Relaxed structures from a DFT study of these cases:
- Hf vacancy in HfAl (Cmcm)
- interstitial Al in HfAl (Cmcm)
- interstitial Hf in HfAl (Cmcm)
- Al on Hf's site in HfAl (Cmcm)
- Hf on Al's site in HfAl (Cmcm)
- Al vacancy in HfAl (Cmcm)

They can include metastable forms and reference structures, such as a clean host or a free molecule. Learned potentials proposed many of the starting structures, and made any amorphous part.

A periodic cell (Al96Hf95), relaxed in r2SCAN:
191
Lattice="9.7542 10.8197 8.542 -9.7542 -10.8197 8.542 9.7542 -10.8197 -8.542" pbc="T T T"
Hf 6.516 -12.585 -5.356
Hf 11.38 -7.175 -5.355
Al 8.127 -10.06 -5.341
Hf 8.12 -7.17 -5.323
Hf 4.877 -14.469 -3.198
Al 4.89 -11.578 -3.205
Al 8.1 -11.577 -3.195
Hf 9.752 -9.07 -3.212
Hf 6.504 -9.049 -3.199
Al 6.475 -6.167 -3.193
Al 9.768 -6.174 -3.205
Al 12.992 -6.174 -3.205
Hf 1.626 -17.995 -1.051
Al 3.253 -15.472 -1.068
Hf 3.254 -12.585 -1.075
Hf 6.499 -12.581 -1.057
Al 1.626 -10.085 -1.069
Al 8.128 -10.059 -1.065
Al 4.874 -10.048 -1.068
Hf 1.626 -7.232 -1.125
Hf 8.132 -7.176 -1.078
Hf 11.38 -7.168 -1.058
Al 9.749 -4.653 -1.07
Al 13.011 -4.653 -1.07
Al 6.53 -4.65 -1.062
Hf 6.49 -1.765 -1.051
Hf 9.754 -1.764 -1.068
Hf 13.006 -1.764 -1.068
Hf 16.27 -1.765 -1.051
Hf 3.268 -1.744 -1.109
Hf 4.852 -7.14 -1.035
Al 3.085 -4.613 -1.007
Hf 0.003 -19.87 1.068
Al -0.023 -16.988 1.068
Al 3.274 -16.988 1.068
Hf 1.626 -14.478 1.068
Hf 4.885 -14.464 1.068
Al 1.626 -11.595 1.068
Al 4.867 -11.574 1.068
Al 8.131 -11.575 1.068
Hf 0.013 -9.061 1.068
Hf 3.239 -9.061 1.068
Hf 6.504 -9.056 1.068
Hf 9.756 -9.056 1.068
Al 0.088 -6.166 1.068
Al 3.164 -6.166 1.068
Al 6.526 -6.169 1.068
Al 9.743 -6.17 1.068
Al 13.017 -6.17 1.068
Hf 4.897 -3.657 1.068
Hf 11.38 -3.653 1.068
Hf 8.132 -3.639 1.068
Hf 14.628 -3.639 1.068
Al 1.626 -0.805 1.068
Al 4.836 -0.771 1.068
Al 8.138 -0.752 1.068
Al 11.38 -0.761 1.068
Al 14.622 -0.752 1.068
Al 17.924 -0.771 1.068
Al 0.166 -4.613 3.142
Al 3.085 -4.613 3.142
Al -3.271 -15.466 3.214
Al -0.002 -15.472 3.203
Al 3.253 -15.472 3.203
Hf -3.247 -12.581 3.192
Hf -0.003 -12.585 3.211
Hf 3.254 -12.585 3.211
Hf 6.499 -12.581 3.192
Al 1.626 -10.085 3.205
Al 8.128 -10.059 3.201
Al -1.622 -10.048 3.203
Al 4.874 -10.048 3.203
Hf 8.132 -7.176 3.214
Hf 11.38 -7.168 3.193
Hf -1.6 -7.14 3.17
Hf 4.852 -7.14 3.17
Al 9.749 -4.653 3.206
Al 13.011 -4.653 3.206
Al -3.279 -4.65 3.197
Al 6.53 -4.65 3.197
Hf 6.49 -1.765 3.186
Hf 9.754 -1.764 3.204
Hf 13.006 -1.764 3.204
Hf -0.017 -1.744 3.245
Hf 3.268 -1.744 3.245
Al 1.626 0.747 3.195
Al 4.878 0.76 3.201
Al 8.125 0.76 3.204
Al 11.38 0.764 3.203
Al 14.634 0.76 3.204
Hf 4.886 3.65 3.219
Hf 8.127 3.643 3.19
Hf 14.633 3.643 3.19
Hf 11.38 3.662 3.225
Hf 1.626 -7.232 3.261
Hf -1.626 -14.469 5.333
Hf 1.626 -14.469 5.342
Hf 4.877 -14.469 5.333
Al -4.849 -11.577 5.331
Al -1.639 -11.578 5.341
Al 1.626 -11.584 5.346
Al 4.89 -11.578 5.341
Al 8.1 -11.577 5.331
Hf 0.003 -9.052 5.339
Hf 3.249 -9.052 5.339
Hf 9.752 -9.07 5.347
Hf -3.252 -9.049 5.335
Hf 6.504 -9.049 5.335
Al -3.224 -6.167 5.329
Al -0.018 -6.151 5.328
Al 3.269 -6.151 5.328
Al 6.475 -6.167 5.329
Al 9.768 -6.174 5.341
Al 12.992 -6.174 5.341
Hf -1.605 -3.648 5.294
Hf 4.856 -3.648 5.294
Hf 8.128 -3.649 5.344
Hf 11.38 -3.649 5.335
Al 1.626 -0.757 5.347
Al 4.906 -0.757 5.347
Al 8.116 -0.758 5.337
Al 11.38 -0.764 5.332
Hf 3.253 1.75 5.33
Hf 6.502 1.771 5.343
Hf 9.757 1.767 5.339
Hf 13.003 1.767 5.339
Al 6.53 4.652 5.349
Hf -4.898 -14.467 5.384
Hf 1.626 -3.644 5.395
Al 9.736 4.669 5.35
Al 13.024 4.669 5.35
Hf 9.738 9.076 7.433
Al -8.129 -10.072 7.483
Al -4.876 -10.06 7.477
Al -1.629 -10.06 7.474
Al 1.626 -10.056 7.475
Al 4.88 -10.06 7.474
Al 8.127 -10.06 7.477
Hf -4.868 -7.17 7.459
Hf -1.627 -7.177 7.488
Hf 1.626 -7.158 7.453
Hf 4.879 -7.177 7.488
Hf 8.12 -7.17 7.459
Al -0.027 -4.651 7.477
Al 3.278 -4.651 7.477
Al 9.753 -4.652 7.474
Al -3.232 -4.646 7.463
Al 6.484 -4.646 7.463
Hf -0.005 -1.759 7.472
Hf 3.257 -1.759 7.472
Hf 6.507 -1.761 7.485
Hf 9.751 -1.765 7.467
Al 1.626 0.764 7.473
Al 4.877 0.761 7.477
Al 8.132 0.771 7.475
Hf 4.874 3.643 7.464
Hf 8.154 3.68 7.507
Al 6.476 6.17 7.48
Al 9.92 6.207 7.535
Hf -6.506 -9.051 9.61
Hf -3.251 -9.059 9.61
Hf -0.001 -9.057 9.61
Hf 3.253 -9.057 9.61
Hf 6.503 -9.059 9.61
Al -3.262 -6.166 9.61
Al 0.013 -6.17 9.61
Al 3.238 -6.17 9.61
Al 6.513 -6.166 9.61
Hf 1.626 -3.654 9.61
Hf -1.631 -3.642 9.61
Hf 4.882 -3.642 9.61
Hf 8.12 -3.644 9.61
Al 1.626 -0.761 9.61
Al 4.874 -0.756 9.61
Al 8.138 -0.755 9.61
Hf 3.25 1.764 9.61
Hf 6.502 1.764 9.61
Al 6.48 4.651 9.61
Hf 8.108 7.162 9.61
Al -0.027 -4.651 11.742
Al 3.278 -4.651 11.742
Hf -0.005 -1.759 11.747
Hf 3.257 -1.759 11.747
Al 1.626 0.764 11.746
Al 4.877 0.761 11.743
Al -3.232 -4.646 11.756
Hf 4.874 3.643 11.756
Hf 1.626 -3.644 13.824
Hf -1.605 -3.648 13.926
Al 1.626 -0.757 13.873
Hf 3.253 1.75 13.889

A periodic cell (Al95Hf96), relaxed in r2SCAN:
191
Lattice="9.7542 10.8197 8.542 -9.7542 -10.8197 8.542 9.7542 -10.8197 -8.542" pbc="T T T"
Hf 6.496 -12.591 -5.309
Al 8.135 -10.059 -5.349
Hf 8.125 -7.171 -5.35
Hf 11.38 -7.198 -5.347
Hf 4.878 -14.468 -3.207
Al 4.863 -11.578 -3.2
Al 8.16 -11.578 -3.216
Hf 6.504 -9.063 -3.208
Hf 9.765 -9.057 -3.209
Al 6.507 -6.171 -3.204
Al 9.754 -6.172 -3.21
Al 13.006 -6.172 -3.21
Hf 1.626 -18.018 -1.059
Al 3.248 -15.473 -1.067
Hf 3.25 -12.583 -1.06
Hf 6.51 -12.577 -1.083
Al 1.626 -10.057 -1.066
Al 4.88 -10.062 -1.068
Al 8.135 -10.06 -1.073
Hf 1.626 -7.165 -1.059
Hf 4.878 -7.177 -1.075
Hf 8.131 -7.17 -1.064
Hf 11.38 -7.179 -1.08
Al 3.251 -4.65 -1.068
Al 6.5 -4.653 -1.062
Al 9.761 -4.653 -1.071
Al 12.998 -4.653 -1.071
Hf 6.509 -1.771 -1.097
Hf 9.756 -1.764 -1.062
Hf 13.004 -1.764 -1.062
Hf 16.251 -1.771 -1.097
Hf 3.246 -1.752 -1.017
Hf -0.01 -19.887 1.068
Al 0.008 -16.993 1.068
Al 3.244 -16.993 1.068
Hf 1.626 -14.462 1.068
Hf 4.877 -14.472 1.068
Al 1.626 -11.576 1.068
Al 4.89 -11.584 1.068
Al 8.129 -11.58 1.068
Hf -0.004 -9.058 1.068
Hf 3.255 -9.058 1.068
Hf 6.508 -9.06 1.068
Hf 9.753 -9.058 1.068
Al -0.011 -6.17 1.068
Al 3.262 -6.17 1.068
Al 6.492 -6.171 1.068
Al 9.769 -6.173 1.068
Al 12.991 -6.173 1.068
Hf 1.626 -3.677 1.068
Hf 8.144 -3.655 1.068
Hf 14.616 -3.655 1.068
Hf 4.853 -3.621 1.068
Hf 11.38 -3.644 1.068
Al 4.958 -0.753 1.068
Al 8.111 -0.763 1.068
Al 11.38 -0.756 1.068
Al 14.649 -0.763 1.068
Al 17.801 -0.753 1.068
Al -3.255 -15.465 3.206
Al 0.004 -15.473 3.203
Al 3.248 -15.473 3.203
Hf -3.259 -12.577 3.219
Hf 0.001 -12.583 3.196
Hf 3.25 -12.583 3.196
Hf 6.51 -12.577 3.219
Al -1.629 -10.062 3.203
Al 1.626 -10.057 3.201
Al 4.88 -10.062 3.203
Al 8.135 -10.06 3.208
Hf -1.627 -7.177 3.21
Hf 1.626 -7.165 3.194
Hf 4.878 -7.177 3.21
Hf 8.131 -7.17 3.199
Hf 11.38 -7.179 3.215
Al -3.249 -4.653 3.198
Al 0.001 -4.65 3.204
Al 3.251 -4.65 3.204
Al 6.5 -4.653 3.198
Al 9.761 -4.653 3.206
Al 12.998 -4.653 3.206
Hf 0.005 -1.752 3.153
Hf 3.246 -1.752 3.153
Hf 6.509 -1.771 3.233
Hf 9.756 -1.764 3.197
Hf 13.004 -1.764 3.197
Al 1.626 0.706 3.151
Al 4.87 0.761 3.193
Al 8.134 0.758 3.205
Al 11.38 0.761 3.203
Al 14.626 0.758 3.205
Hf 4.881 3.648 3.192
Hf 8.131 3.647 3.207
Hf 11.38 3.649 3.201
Hf 14.629 3.647 3.207
Hf -4.879 -14.464 5.347
Hf -1.626 -14.468 5.343
Hf 1.626 -14.463 5.338
Hf 4.878 -14.468 5.343
Al -1.612 -11.578 5.335
Al 1.626 -11.579 5.338
Al 4.863 -11.578 5.335
Hf -3.252 -9.063 5.343
Hf 0.002 -9.055 5.336
Hf 3.249 -9.055 5.336
Hf 6.504 -9.063 5.343
Hf 9.765 -9.057 5.345
Al -3.255 -6.171 5.339
Al 0.004 -6.166 5.337
Al 3.247 -6.166 5.337
Al 6.507 -6.171 5.339
Al 9.754 -6.172 5.345
Al 13.006 -6.172 5.345
Hf -1.624 -3.644 5.331
Hf 1.626 -3.64 5.328
Hf 4.875 -3.644 5.331
Hf 8.128 -3.648 5.335
Hf 11.38 -3.643 5.34
Al 1.626 -0.759 5.314
Al 4.846 -0.758 5.326
Al 8.143 -0.759 5.342
Al 11.38 -0.759 5.34
Hf 3.24 1.763 5.333
Hf 6.502 1.757 5.334
Hf 9.757 1.765 5.341
Hf 13.003 1.765 5.341
Al 6.499 4.648 5.338
Al 9.758 4.654 5.341
Al 13.002 4.654 5.341
Al -4.908 -11.578 5.352
Al 8.16 -11.578 5.352
Al -8.129 -10.114 7.527
Al -4.884 -10.059 7.484
Al -1.62 -10.061 7.472
Al 1.626 -10.059 7.475
Al 4.872 -10.061 7.472
Al 8.135 -10.059 7.484
Hf -4.874 -7.171 7.485
Hf -1.623 -7.173 7.471
Hf 1.626 -7.171 7.476
Hf 4.875 -7.173 7.471
Hf 8.125 -7.171 7.485
Al 9.758 -4.653 7.475
Al -3.247 -4.646 7.471
Al 0.003 -4.647 7.47
Al 3.248 -4.647 7.47
Al 6.499 -4.646 7.471
Hf 0.006 -1.761 7.472
Hf 3.245 -1.761 7.472
Hf 6.495 -1.757 7.459
Hf 9.755 -1.763 7.482
Al 1.626 0.755 7.471
Al 4.871 0.76 7.469
Al 8.125 0.758 7.474
Hf 4.875 3.65 7.478
Hf 8.127 3.643 7.467
Al 6.505 6.167 7.48
Al 9.755 6.169 7.474
Hf 9.759 9.068 7.525
Hf -6.493 -9.067 9.61
Hf -0.003 -9.058 9.61
Hf 3.254 -9.058 9.61
Hf -3.236 -9.036 9.61
Hf 6.487 -9.036 9.61
Al -3.238 -6.158 9.61
Al -0.001 -6.167 9.61
Al 3.253 -6.167 9.61
Al 6.489 -6.158 9.61
Hf 8.128 -3.652 9.61
Hf -1.621 -3.643 9.61
Hf 1.626 -3.648 9.61
Hf 4.872 -3.643 9.61
Al 1.626 -0.759 9.61
Al 4.876 -0.76 9.61
Al 8.116 -0.764 9.61
Hf 3.253 1.762 9.61
Hf 6.498 1.759 9.61
Al 6.514 4.649 9.61
Hf 8.153 7.199 9.61
Al -3.247 -4.646 11.748
Al 0.003 -4.647 11.749
Al 3.248 -4.647 11.749
Hf 0.006 -1.761 11.748
Hf 3.245 -1.761 11.748
Al 1.626 0.755 11.748
Hf 4.875 3.65 11.741
Al 4.871 0.76 11.75
Hf -1.624 -3.644 13.889
Hf 1.626 -3.64 13.892
Al 1.626 -0.759 13.905
Hf 3.24 1.763 13.887

A periodic cell (Al95Hf97), relaxed in r2SCAN:
192
Lattice="9.7542 10.8197 8.542 -9.7542 -10.8197 8.542 9.7542 -10.8197 -8.542" pbc="T T T"
Hf 6.517 -12.568 -5.352
Al 8.112 -10.052 -5.322
Hf 8.139 -7.176 -5.345
Hf 11.38 -7.152 -5.294
Hf 4.882 -14.463 -3.214
Al 4.88 -11.581 -3.206
Al 8.099 -11.567 -3.181
Hf 6.487 -9.047 -3.193
Hf 9.749 -9.048 -3.169
Al 6.517 -6.163 -3.202
Al 9.728 -6.162 -3.191
Al 13.032 -6.162 -3.191
Hf 3.279 -1.775 -1.152
Hf 1.626 -17.972 -1.112
Al 3.255 -15.468 -1.073
Hf 3.25 -12.583 -1.071
Hf 6.492 -12.587 -1.057
Al 1.626 -10.058 -1.072
Al 4.87 -10.068 -1.066
Al 8.11 -10.051 -1.057
Hf 4.876 -7.189 -1.097
Hf 11.38 -7.17 -1.078
Al 3.265 -4.674 -1.091
Al 6.475 -4.638 -1.06
Al 9.757 -4.644 -1.064
Al 13.003 -4.644 -1.064
Hf 9.762 -1.761 -1.068
Hf 12.997 -1.761 -1.068
Hf 6.488 -1.748 -1.055
Hf 16.272 -1.748 -1.055
Hf 1.626 -7.165 -1.049
Hf 8.117 -7.158 -1.04
Hf 0.005 -19.87 1.068
Al 0.026 -16.989 1.068
Al 3.225 -16.989 1.068
Hf 1.626 -14.465 1.068
Hf 4.874 -14.47 1.068
Al 1.626 -11.58 1.068
Al 4.865 -11.581 1.068
Al 8.117 -11.574 1.068
Hf 0.005 -9.06 1.068
Hf 3.246 -9.06 1.068
Hf 6.492 -9.052 1.068
Hf 9.74 -9.05 1.068
Al -0.051 -6.179 1.068
Al 3.302 -6.179 1.068
Al 6.45 -6.157 1.068
Al 9.776 -6.163 1.068
Al 12.984 -6.163 1.068
Hf 1.626 -3.773 1.068
Hf 8.129 -3.657 1.068
Hf 14.631 -3.657 1.068
Hf 4.82 -3.589 1.068
Hf 11.38 -3.634 1.068
Hf 1.626 -0.862 1.068
Al 8.147 -0.765 1.068
Al 11.38 -0.752 1.068
Al 14.613 -0.765 1.068
Al 4.817 -0.741 1.068
Al 17.943 -0.741 1.068
Al -3.242 -15.475 3.201
Al -0.004 -15.468 3.208
Al 3.255 -15.468 3.208
Hf -3.24 -12.587 3.193
Hf 0.001 -12.583 3.206
Hf 3.25 -12.583 3.206
Hf 6.492 -12.587 3.193
Al -1.618 -10.068 3.202
Al 1.626 -10.058 3.207
Al 4.87 -10.068 3.202
Al 8.11 -10.051 3.193
Hf -1.625 -7.189 3.232
Hf 1.626 -7.165 3.185
Hf 4.876 -7.189 3.232
Hf 8.117 -7.158 3.176
Hf 11.38 -7.17 3.214
Al -0.013 -4.674 3.226
Al 3.265 -4.674 3.226
Al -3.224 -4.638 3.195
Al 6.475 -4.638 3.195
Al 9.757 -4.644 3.199
Al 13.003 -4.644 3.199
Hf 9.762 -1.761 3.204
Hf 12.997 -1.761 3.204
Hf 6.488 -1.748 3.19
Al 4.894 0.768 3.22
Al 8.124 0.757 3.201
Al 11.38 0.762 3.204
Al 14.636 0.757 3.201
Hf 4.866 3.644 3.197
Hf 8.124 3.645 3.211
Hf 11.38 3.649 3.184
Hf 14.636 3.645 3.211
Hf -0.028 -1.775 3.287
Hf 3.279 -1.775 3.287
Al 1.626 0.778 3.259
Hf -4.876 -14.462 5.324
Hf -1.631 -14.463 5.349
Hf 1.626 -14.472 5.339
Hf 4.882 -14.463 5.349
Al -4.848 -11.567 5.316
Al -1.629 -11.581 5.341
Al 1.626 -11.58 5.339
Al 4.88 -11.581 5.341
Al 8.099 -11.567 5.316
Hf -0.005 -9.062 5.343
Hf 3.256 -9.062 5.343
Hf -3.236 -9.047 5.328
Hf 6.487 -9.047 5.328
Hf 9.749 -9.048 5.305
Al -3.266 -6.163 5.338
Al 6.517 -6.163 5.338
Al 9.728 -6.162 5.327
Al 13.032 -6.162 5.327
Hf 11.38 -3.653 5.338
Hf 8.123 -3.643 5.328
Al 8.125 -0.762 5.336
Al 11.38 -0.76 5.339
Hf 6.518 1.773 5.349
Hf 9.749 1.758 5.334
Hf 13.01 1.758 5.334
Al 9.768 4.641 5.325
Al 12.992 4.641 5.325
Al 6.488 4.657 5.34
Al 0.014 -6.178 5.352
Al 3.237 -6.178 5.352
Hf 1.626 -3.651 5.377
Hf -1.627 -3.642 5.353
Hf 4.878 -3.642 5.353
Al 1.626 -0.751 5.379
Al 4.906 -0.747 5.361
Hf 3.257 1.772 5.373
Al -8.129 -10.042 7.418
Hf 8.129 3.63 7.446
Hf 9.726 9.045 7.39
Al -4.86 -10.052 7.458
Al -1.631 -10.062 7.476
Al 1.626 -10.057 7.474
Al 4.882 -10.062 7.476
Al 8.112 -10.052 7.458
Hf -4.888 -7.176 7.48
Hf -1.63 -7.175 7.467
Hf 1.626 -7.171 7.493
Hf 4.882 -7.175 7.467
Hf 8.139 -7.176 7.48
Al -3.261 -4.655 7.476
Al -0.011 -4.653 7.484
Al 3.262 -4.653 7.484
Al 6.512 -4.655 7.476
Al 9.75 -4.648 7.469
Hf -0.01 -1.759 7.486
Hf 3.261 -1.759 7.486
Hf 6.514 -1.768 7.485
Hf 9.755 -1.763 7.471
Al 1.626 0.765 7.495
Al 4.896 0.768 7.485
Al 8.136 0.752 7.476
Hf 4.888 3.662 7.502
Al 9.741 6.145 7.451
Al 6.531 6.182 7.482
Hf -6.508 -9.05 9.61
Hf -3.257 -9.073 9.61
Hf -0.001 -9.057 9.61
Hf 3.252 -9.057 9.61
Hf 6.508 -9.073 9.61
Al -3.251 -6.179 9.61
Al -0.019 -6.172 9.61
Al 3.271 -6.172 9.61
Al 6.502 -6.179 9.61
Hf 1.626 -3.656 9.61
Hf 8.131 -3.651 9.61
Hf -1.636 -3.644 9.61
Hf 4.888 -3.644 9.61
Al 1.626 -0.761 9.61
Al 4.889 -0.755 9.61
Al 8.141 -0.761 9.61
Hf 3.265 1.77 9.61
Hf 6.513 1.768 9.61
Al 6.555 4.663 9.61
Hf 8.186 7.231 9.61
Al -3.261 -4.655 11.743
Al -0.011 -4.653 11.735
Al 3.262 -4.653 11.735
Hf -0.01 -1.759 11.734
Hf 3.261 -1.759 11.734
Al 1.626 0.765 11.724
Al 4.896 0.768 11.735
Hf 4.888 3.662 11.718
Hf 1.626 -3.651 13.843
Al 1.626 -0.751 13.84
Hf 3.257 1.772 13.847
Hf -1.627 -3.642 13.866

A periodic cell (Al97Hf95), relaxed in r2SCAN:
192
Lattice="9.7542 10.8197 8.542 -9.7542 -10.8197 8.542 9.7542 -10.8197 -8.542" pbc="T T T"
Hf 6.52 -12.582 -5.353
Hf 11.38 -7.159 -5.354
Al 8.136 -10.059 -5.341
Hf 8.12 -7.168 -5.312
Hf 4.884 -14.473 -3.212
Al 4.887 -11.579 -3.207
Al 8.129 -11.58 -3.204
Hf 6.509 -9.053 -3.201
Hf 9.75 -9.055 -3.201
Al 6.459 -6.168 -3.186
Al 9.771 -6.167 -3.202
Al 12.989 -6.167 -3.202
Hf 1.626 -7.247 -1.159
Hf 1.626 -17.979 -1.053
Al 3.26 -15.466 -1.07
Hf 3.256 -12.583 -1.074
Hf 6.504 -12.58 -1.07
Al 1.626 -10.091 -1.071
Al 8.125 -10.058 -1.065
Al 4.875 -10.044 -1.071
Hf 8.128 -7.17 -1.082
Hf 11.38 -7.168 -1.054
Al 9.757 -4.649 -1.068
Al 13.003 -4.649 -1.068
Hf 3.238 -1.759 -1.068
Hf 6.485 -1.762 -1.053
Hf 9.751 -1.765 -1.064
Hf 13.009 -1.765 -1.064
Hf 16.275 -1.762 -1.053
Hf 4.835 -7.125 -1.012
Al 3.088 -4.634 -1.048
Al 6.507 -4.643 -1.047
Hf 0.005 -19.862 1.068
Al -0.033 -16.984 1.068
Al 3.284 -16.984 1.068
Hf 1.626 -14.481 1.068
Hf 4.888 -14.457 1.068
Al 1.626 -11.599 1.068
Al 4.877 -11.573 1.068
Al 8.122 -11.574 1.068
Hf 0.013 -9.068 1.068
Hf 3.238 -9.068 1.068
Hf 9.756 -9.054 1.068
Hf 6.495 -9.047 1.068
Al 0.153 -6.179 1.068
Al 3.098 -6.179 1.068
Al 6.539 -6.161 1.068
Al 9.74 -6.169 1.068
Al 13.019 -6.169 1.068
Hf 4.792 -3.684 1.068
Hf 11.38 -3.656 1.068
Hf 8.147 -3.632 1.068
Hf 14.613 -3.632 1.068
Al 1.626 -3.331 1.068
Al 4.852 -0.768 1.068
Al 8.126 -0.754 1.068
Al 11.38 -0.764 1.068
Al 14.634 -0.754 1.068
Al 17.908 -0.768 1.068
Al 1.626 -0.678 1.068
Hf -1.584 -7.125 3.148
Hf 4.835 -7.125 3.148
Al -3.27 -15.466 3.219
Al -0.009 -15.466 3.205
Al 3.26 -15.466 3.205
Hf -3.253 -12.58 3.206
Hf -0.005 -12.583 3.209
Hf 3.256 -12.583 3.209
Hf 6.504 -12.58 3.206
Al 1.626 -10.091 3.207
Al 8.125 -10.058 3.2
Al -1.623 -10.044 3.207
Al 4.875 -10.044 3.207
Hf 8.128 -7.17 3.217
Hf 11.38 -7.168 3.19
Al -3.256 -4.643 3.183
Al 0.164 -4.634 3.184
Al 3.088 -4.634 3.184
Al 6.507 -4.643 3.183
Al 9.757 -4.649 3.203
Al 13.003 -4.649 3.203
Hf 0.013 -1.759 3.203
Hf 3.238 -1.759 3.203
Hf 6.485 -1.762 3.189
Hf 9.751 -1.765 3.2
Hf 13.009 -1.765 3.2
Al 1.626 0.772 3.217
Al 4.87 0.76 3.201
Al 8.121 0.756 3.205
Al 11.38 0.761 3.197
Al 14.639 0.756 3.205
Hf 8.118 3.635 3.176
Hf 14.642 3.635 3.176
Hf 4.885 3.652 3.23
Hf 11.38 3.66 3.224
Hf 1.626 -7.247 3.295
Hf -1.632 -14.473 5.348
Hf 1.626 -14.466 5.337
Hf 4.884 -14.473 5.348
Al -4.878 -11.58 5.34
Al -1.635 -11.579 5.342
Al 1.626 -11.587 5.349
Al 4.887 -11.579 5.342
Al 8.129 -11.58 5.34
Hf -3.258 -9.053 5.337
Hf 0.004 -9.06 5.347
Hf 3.247 -9.06 5.347
Hf 6.509 -9.053 5.337
Hf 9.75 -9.055 5.336
Al -3.208 -6.168 5.321
Al -0.033 -6.165 5.348
Al 3.284 -6.165 5.348
Al 6.459 -6.168 5.321
Al 9.771 -6.167 5.337
Al 12.989 -6.167 5.337
Hf 8.122 -3.653 5.33
Hf -1.594 -3.646 5.291
Hf 4.846 -3.646 5.291
Hf 11.38 -3.647 5.34
Al 1.626 -0.763 5.345
Al 4.877 -0.76 5.338
Al 8.119 -0.76 5.335
Al 11.38 -0.768 5.328
Hf 3.256 1.764 5.341
Hf 6.497 1.767 5.341
Hf 9.759 1.76 5.33
Hf 13.001 1.76 5.33
Al 9.722 4.654 5.329
Al 13.038 4.654 5.329
Hf -4.909 -14.465 5.386
Hf 1.626 -3.654 5.436
Al 6.547 4.652 5.356
Hf -4.869 -7.168 7.447
Hf 8.12 -7.168 7.447
Al -4.884 -10.059 7.476
Al -1.633 -10.064 7.473
Al 1.626 -10.059 7.481
Al 4.885 -10.064 7.473
Al 8.136 -10.059 7.476
Al -8.129 -10.047 7.46
Hf -1.636 -7.185 7.501
Hf 1.626 -7.16 7.453
Hf 4.888 -7.185 7.501
Al -0.04 -4.656 7.487
Al 3.291 -4.656 7.487
Al -3.233 -4.646 7.458
Al 6.484 -4.646 7.458
Al 9.745 -4.646 7.472
Hf -0.004 -1.762 7.481
Hf 3.256 -1.762 7.481
Hf 6.502 -1.76 7.472
Hf 9.75 -1.764 7.468
Al 1.626 0.763 7.474
Al 4.88 0.761 7.477
Al 8.131 0.775 7.471
Hf 4.877 3.649 7.46
Hf 8.171 3.694 7.53
Al 6.498 6.177 7.495
Al 9.918 6.186 7.494
Hf 9.767 9.061 7.474
Hf -3.254 -9.061 9.61
Hf -0.011 -9.063 9.61
Hf 3.262 -9.063 9.61
Hf 6.505 -9.061 9.61
Hf -6.508 -9.042 9.61
Al -3.279 -6.164 9.61
Al 0.012 -6.176 9.61
Al 3.239 -6.176 9.61
Al 6.53 -6.164 9.61
Hf 1.626 -3.658 9.61
Hf -1.64 -3.643 9.61
Hf 4.891 -3.643 9.61
Hf 8.117 -3.637 9.61
Al 1.626 -0.759 9.61
Al 4.883 -0.754 9.61
Al 8.129 -0.753 9.61
Hf 3.25 1.765 9.61
Hf 6.511 1.772 9.61
Al 6.467 4.658 9.61
Hf 8.214 7.136 9.61
Al -0.04 -4.656 11.733
Al 3.291 -4.656 11.733
Hf -0.004 -1.762 11.738
Hf 3.256 -1.762 11.738
Al 1.626 0.763 11.746
Al 4.88 0.761 11.742
Al -3.233 -4.646 11.761
Hf 4.877 3.649 11.759
Hf 1.626 -3.654 13.783
Hf -1.594 -3.646 13.928
Al 1.626 -0.763 13.875
Hf 3.256 1.764 13.878
